Relaxed structures from a DFT study of the reaction O-SiMe2(NMe2)* + iPrOH → O-SiMe2(OiPr)* + HNMe2 (co-reactant's ligand exchange; following O-H* + SiMe2(NMe2)2 → O-SiMe2(NMe2)* + HNMe2; the grafted Si is bonded to one O of the surface) on α-cristobalite SiO2(101) with 4.9 single silanols per nm²

They can include metastable forms and reference structures, such as a clean host or a free molecule. Learned potentials proposed many of the starting structures, and made any amorphous part.

A slab (C5H28O65Si33), relaxed in r2SCAN+rVV10 with the first 40 atoms held:
131
Lattice="12.8567 0 0 -2.0524 12.6918 0 0 0 30" pbc="T T F"
H 7.08 2.814 6
H 3.353 5.987 6
H -0.375 9.16 6
H 8.755 12.333 6
H 1.73 0.184 6.474
H 10.859 3.357 6.474
H 7.132 6.53 6.474
H 3.405 9.703 6.474
O 5.86 1.102 7.332
O 2.133 4.275 7.332
O 11.262 7.448 7.332
O 7.535 10.621 7.332
Si 6.589 2.542 7.355
Si 2.862 5.715 7.355
Si -0.866 8.888 7.355
Si 8.264 12.061 7.355
Si 2.254 0.295 7.843
O 9.267 0.518 7.774
Si 11.383 3.467 7.843
O 5.539 3.691 7.774
Si 7.656 6.64 7.843
O 1.812 6.864 7.774
Si 3.929 9.813 7.843
O 10.941 10.037 7.774
O 0 2.816 7.898
O 9.129 5.989 7.898
O 5.402 9.162 7.898
O 1.675 12.335 7.898
Si 5.232 0.017 8.345
O 2.383 1.84 8.29
Si 1.505 3.19 8.345
O 11.512 5.013 8.29
Si 10.634 6.363 8.345
O 7.785 8.186 8.29
Si 6.907 9.536 8.345
O 4.058 11.358 8.29
O 7.806 2.577 8.414
O 4.078 5.75 8.414
O 0.351 8.923 8.414
O 9.481 12.096 8.414
Si 9.108 1.721 8.848
Si 1.645 8.066 8.846
Si 10.78 11.239 8.85
O 10.408 2.677 8.862
Si 5.377 4.893 8.857
O 6.68 5.846 8.864
O 2.954 9.015 8.867
O -0.773 12.192 8.864
O 5.273 0.627 9.838
O 1.551 3.838 9.819
O 10.653 7.004 9.826
O 6.924 10.134 9.844
O 8.939 1.146 10.347
O 1.388 7.497 10.334
O 10.575 10.674 10.347
O 5.181 4.336 10.363
O 0.134 2.122 11.197
O 9.192 5.349 11.237
Si 4.635 0.36 11.291
Si 0.89 3.552 11.255
Si 9.997 6.754 11.275
O 5.475 8.509 11.333
Si 6.298 9.906 11.314
O 1.807 11.631 11.279
O 3.602 1.559 11.62
O -0.157 4.727 11.605
O 8.999 7.965 11.641
O 5.306 11.141 11.639
Si 9.441 1.378 11.869
Si 5.664 4.515 11.901
Si 1.916 7.64 11.852
Si -1.757 10.862 11.866
O 3.386 6.991 11.965
O -0.291 10.213 12.036
O 10.91 0.756 12.112
O 7.139 3.897 12.107
O 9.551 2.945 12.236
O 5.767 6.071 12.331
O 2.068 9.187 12.31
O -1.614 12.423 12.266
O 5.793 0.39 12.421
Si 12.461 1.109 12.352
O 2.049 3.562 12.385
Si 8.678 4.299 12.364
O 11.169 6.726 12.39
Si 4.886 7.423 12.387
O 7.47 9.915 12.423
Si 1.242 10.579 12.38
Si 3.365 2.695 12.749
Si -0.379 5.852 12.749
O 8.392 0.619 12.831
O 4.629 3.697 12.843
O 0.897 6.843 12.824
Si 8.812 9.089 12.8
O 10.064 10.11 12.844
Si 5.103 12.276 12.773
O -0.175 1.825 13.805
O 8.837 4.961 13.841
O 4.97 7.993 13.903
O 1.409 11.248 13.852
H 0.731 1.793 14.144
H 3.314 1.045 14.248
O 3.019 1.96 14.166
H -0.441 4.201 14.25
O -0.689 5.13 14.175
H 9.738 5.074 14.169
H 4.385 8.718 14.168
O 4.968 11.57 14.202
H 8.235 7.588 14.344
O 8.709 8.421 14.269
H 2.044 10.796 14.447
H 2.63 7.497 14.984
H 1.173 8.497 15.133
O 3.334 10.023 15.426
C 2.002 8.046 15.684
Si 4.551 11.14 15.709
H 6.336 9.477 15.947
H 5.074 0.345 16.127
H 1.584 7.33 16.393
C 2.79 9.107 16.42
H 6.741 0.736 16.549
C 5.981 10.323 16.54
H 6.809 11.031 16.63
C 3.928 12.644 16.595
H 3.641 8.644 16.933
H 1.12 10.38 16.893
C 1.927 9.859 17.414
H 5.744 9.966 17.544
H 3.713 12.459 17.648
H 2.5 10.589 17.985
H 1.478 9.158 18.118

A slab (C5H28O65Si33), relaxed in r2SCAN+rVV10 with the first 40 atoms held:
131
Lattice="12.8567 0 0 -2.0524 12.6918 0 0 0 30" pbc="T T F"
H 7.08 2.814 6
H 3.353 5.987 6
H -0.375 9.16 6
H 8.755 12.333 6
H 1.73 0.184 6.474
H 10.859 3.357 6.474
H 7.132 6.53 6.474
H 3.405 9.703 6.474
O 5.86 1.102 7.332
O 2.133 4.275 7.332
O 11.262 7.448 7.332
O 7.535 10.621 7.332
Si 6.589 2.542 7.355
Si 2.862 5.715 7.355
Si -0.866 8.888 7.355
Si 8.264 12.061 7.355
Si 2.254 0.294 7.843
O 9.266 0.518 7.774
Si 11.383 3.467 7.843
O 5.539 3.691 7.774
Si 7.656 6.64 7.843
O 1.812 6.864 7.774
Si 3.929 9.813 7.843
O 10.942 10.037 7.774
O 0 2.816 7.898
O 9.129 5.989 7.898
O 5.402 9.162 7.898
O 1.675 12.335 7.898
Si 5.232 0.017 8.345
O 2.383 1.84 8.29
Si 1.505 3.19 8.345
O 11.512 5.013 8.29
Si 10.634 6.363 8.345
O 7.785 8.186 8.29
Si 6.907 9.536 8.345
O 4.058 11.358 8.29
O 7.806 2.577 8.414
O 4.078 5.75 8.414
O 0.351 8.923 8.414
O 9.48 12.096 8.414
Si 9.107 1.721 8.848
O 10.408 2.678 8.863
Si 5.377 4.889 8.854
O 6.678 5.847 8.864
Si 1.651 8.067 8.859
O 2.955 9.019 8.863
Si 10.775 11.238 8.85
O -0.775 12.189 8.865
O 5.276 0.646 9.828
O 1.531 3.829 9.826
O 10.659 7.01 9.822
O 6.91 10.16 9.832
O 8.934 1.151 10.348
O 5.185 4.294 10.345
O 10.529 10.672 10.342
O 1.467 7.526 10.373
O 0.075 2.166 11.242
O 9.157 5.377 11.221
O 1.74 11.68 11.221
Si 4.592 0.395 11.262
Si 0.865 3.581 11.269
Si 9.971 6.776 11.256
O 5.456 8.551 11.325
Si 6.254 9.961 11.29
O 3.571 1.611 11.563
O -0.148 4.793 11.605
O 8.97 7.994 11.592
O 5.268 11.199 11.601
Si 9.404 1.398 11.876
Si 5.648 4.515 11.883
Si 1.916 7.733 11.919
Si 11.044 10.866 11.863
O -0.344 10.23 12.014
O 7.126 3.921 12.144
O 10.864 0.771 12.156
O 9.534 2.97 12.223
O 5.747 6.086 12.226
O 3.381 7.116 12.185
O 2.016 9.291 12.34
O -1.675 12.429 12.254
O 5.728 0.414 12.415
Si 12.418 1.124 12.379
O 2.022 3.583 12.402
Si 8.669 4.325 12.36
O 11.124 6.764 12.391
Si 4.936 7.469 12.421
O 7.434 9.987 12.396
Si 1.171 10.669 12.361
Si 3.346 2.707 12.735
Si -0.401 5.916 12.745
Si 8.739 9.106 12.749
O 8.327 0.666 12.826
O 4.605 3.718 12.836
O 0.853 6.93 12.843
O 10.02 10.09 12.848
Si 5.045 12.308 12.761
O -0.196 1.799 13.845
O 8.902 5.004 13.826
O 1.261 11.449 13.78
O 5.159 8.042 13.923
H 3.224 0.971 14.131
O 3.034 1.922 14.131
H 0.716 1.767 14.166
H 9.813 4.972 14.151
O -0.745 5.191 14.165
H 6.074 8.221 14.177
O 8.389 8.37 14.161
O 4.911 11.573 14.176
H -0.375 4.314 14.311
H 8.71 7.47 14.281
H 1.866 11.105 14.484
H 2.802 8.11 15.055
H 1.15 8.76 15.116
H 5.361 1.03 15.674
C 2.011 8.462 15.718
O 2.952 10.671 15.662
Si 4.383 11.506 15.717
C 6.111 0.541 16.301
H 7.019 1.146 16.256
H 1.702 7.637 16.362
H 5.752 9.569 16.38
C 2.502 9.625 16.554
H 6.604 11.091 16.63
C 5.636 10.597 16.729
H 0.581 10.539 16.868
H 3.361 9.303 17.152
H 5.745 0.56 17.33
C 1.43 10.194 17.462
H 5.384 10.571 17.79
H 1.811 11.037 18.041
H 1.075 9.43 18.157

A slab (C5H28O65Si33), relaxed in r2SCAN+rVV10 with the first 40 atoms held:
131
Lattice="12.8567 0 0 -2.0524 12.6918 0 0 0 30" pbc="T T F"
H 7.08 2.814 6
H 3.353 5.987 6
H -0.375 9.16 6
H 8.755 12.333 6
H 1.73 0.184 6.474
H 10.859 3.357 6.474
H 7.132 6.53 6.474
H 3.405 9.703 6.474
O 5.86 1.102 7.332
O 2.133 4.275 7.332
O 11.262 7.448 7.332
O 7.535 10.621 7.332
Si 6.589 2.542 7.355
Si 2.862 5.715 7.355
Si -0.866 8.888 7.355
Si 8.264 12.061 7.355
Si 2.254 0.294 7.843
O 9.266 0.518 7.774
Si 11.383 3.467 7.843
O 5.539 3.691 7.774
Si 7.656 6.64 7.843
O 1.812 6.864 7.774
Si 3.929 9.813 7.843
O 10.942 10.037 7.774
O 0 2.816 7.898
O 9.129 5.989 7.898
O 5.402 9.162 7.898
O 1.675 12.335 7.898
Si 5.232 0.017 8.345
O 2.383 1.84 8.29
Si 1.505 3.19 8.345
O 11.512 5.013 8.29
Si 10.634 6.363 8.345
O 7.785 8.186 8.29
Si 6.907 9.536 8.345
O 4.058 11.358 8.29
O 7.806 2.577 8.414
O 4.078 5.75 8.414
O 0.351 8.923 8.414
O 9.48 12.096 8.414
Si 9.108 1.721 8.848
Si 10.775 11.238 8.85
O 10.408 2.678 8.863
Si 5.377 4.89 8.854
O 6.678 5.847 8.864
Si 1.65 8.067 8.86
O 2.955 9.018 8.863
O -0.774 12.189 8.866
O 5.272 0.645 9.829
O 1.535 3.829 9.825
O 10.662 7.009 9.821
O 6.91 10.158 9.834
O 8.935 1.151 10.348
O 5.188 4.293 10.344
O 10.527 10.67 10.34
O 1.459 7.531 10.375
O 0.093 2.15 11.234
O 9.167 5.364 11.216
O 1.774 11.647 11.222
Si 4.597 0.377 11.266
Si 0.872 3.57 11.267
Si 9.978 6.766 11.255
O 5.469 8.536 11.325
Si 6.263 9.947 11.295
O 3.566 1.582 11.583
O -0.15 4.773 11.607
O 8.972 7.979 11.594
O 5.274 11.18 11.621
Si 9.415 1.394 11.874
Si 5.655 4.507 11.881
Si 1.919 7.717 11.922
Si 11.051 10.855 11.86
O -0.336 10.219 11.994
O 10.874 0.766 12.145
O 7.134 3.911 12.136
O 9.543 2.964 12.229
O 5.754 6.074 12.237
O 3.387 7.098 12.157
O -1.669 12.416 12.259
O 5.739 0.41 12.414
Si 12.429 1.113 12.373
O 2.031 3.575 12.397
Si 8.675 4.318 12.358
O 11.133 6.753 12.388
Si 4.936 7.457 12.42
O 2.018 9.269 12.366
O 7.445 9.974 12.399
Si 1.176 10.65 12.364
Si 3.35 2.697 12.738
Si -0.398 5.898 12.746
O 8.34 0.658 12.825
O 4.617 3.7 12.83
O 0.862 6.903 12.844
Si 8.75 9.091 12.753
O 10.031 10.075 12.846
Si 5.055 12.306 12.762
O -0.188 1.796 13.838
O 8.902 5.002 13.823
O 1.208 11.44 13.774
O 5.133 8.035 13.921
O 3.032 1.939 14.148
H 3.25 0.996 14.176
H 0.726 1.772 14.155
H 9.812 4.971 14.152
O -0.753 5.171 14.163
H 6.039 8.225 14.194
O 8.412 8.356 14.167
O 4.91 11.592 14.19
H -0.397 4.287 14.302
H 8.697 7.44 14.266
H 1.904 11.312 14.46
H 6.428 1.477 15.775
O 2.891 11.449 15.797
Si 4.531 11.713 15.768
H 0.367 12.265 16.181
H 5.112 9.402 16.295
C 6.941 0.731 16.388
H 8.011 0.949 16.353
H 0.919 9.77 16.359
H 6.489 10.473 16.584
C 5.407 10.375 16.694
H 3.559 0.765 16.832
C 2.141 11.402 17.033
C 1.068 12.472 16.992
H 2.381 9.264 17.218
C 1.58 10.004 17.195
H 6.609 0.864 17.42
H 5.178 10.392 17.762
H 2.83 11.616 17.862
H 0.511 12.487 17.929
H 1.006 9.929 18.12
